Relaxed structures: Zr2Nb2Pd

In Zr2Nb2Pd, every Pd atom was replaced by Cu or Zn. Each began in the structure of Zr2Nb2Pd, and the atoms and the lattice relaxed within its symmetry.

Zr2Nb2Pd (I4/mmm), relaxed in BLYP (VASP):
{"group": "I4/mmm", "cell": {"a": 3.425, "c": 17.14}, "sites": [["Nb", "4e", 0, 0, 0.205], ["Pd", "2a", 0, 0, 0], ["Zr", "4e", 0, 0, 0.3996]]}

Zr2Nb2Pd (I4/mmm), relaxed in SCAN (VASP):
{"group": "I4/mmm", "cell": {"a": 3.357, "c": 16.747}, "sites": [["Nb", "4e", 0, 0, 0.2054], ["Pd", "2a", 0, 0, 0], ["Zr", "4e", 0, 0, 0.4012]]}

Zr2Nb2Cu (I4/mmm), relaxed in PBEsol (our DFT code):
{"group": "I4/mmm", "cell": {"a": 3.315, "c": 16.48}, "sites": [["Cu", "2a", 0, 0, 0], ["Nb", "4e", 0, 0, 0.2049], ["Zr", "4e", 0, 0, 0.4034]]}

Zr2Nb2Cu (I4/mmm), relaxed in BLYP (VASP):
{"group": "I4/mmm", "cell": {"a": 3.399, "c": 17.083}, "sites": [["Cu", "2a", 0, 0, 0], ["Nb", "4e", 0, 0, 0.2051], ["Zr", "4e", 0, 0, 0.4021]]}

Zr2Nb2Cu (I4/mmm), relaxed in SCAN (VASP):
{"group": "I4/mmm", "cell": {"a": 3.335, "c": 16.643}, "sites": [["Cu", "2a", 0, 0, 0], ["Nb", "4e", 0, 0, 0.2056], ["Zr", "4e", 0, 0, 0.4035]]}

Zr2Nb2Zn (I4/mmm), relaxed in PBEsol (our DFT code):
{"group": "I4/mmm", "cell": {"a": 3.336, "c": 16.702}, "sites": [["Nb", "4e", 0, 0, 0.2064], ["Zn", "2a", 0, 0, 0], ["Zr", "4e", 0, 0, 0.4008]]}

Zr2Nb2Zn (I4/mmm), relaxed in BLYP (VASP):
{"group": "I4/mmm", "cell": {"a": 3.431, "c": 17.187}, "sites": [["Nb", "4e", 0, 0, 0.2062], ["Zn", "2a", 0, 0, 0], ["Zr", "4e", 0, 0, 0.3998]]}

Zr2Nb2Zn (I4/mmm), relaxed in SCAN (VASP):
{"group": "I4/mmm", "cell": {"a": 3.361, "c": 16.838}, "sites": [["Nb", "4e", 0, 0, 0.207], ["Zn", "2a", 0, 0, 0], ["Zr", "4e", 0, 0, 0.4009]]}
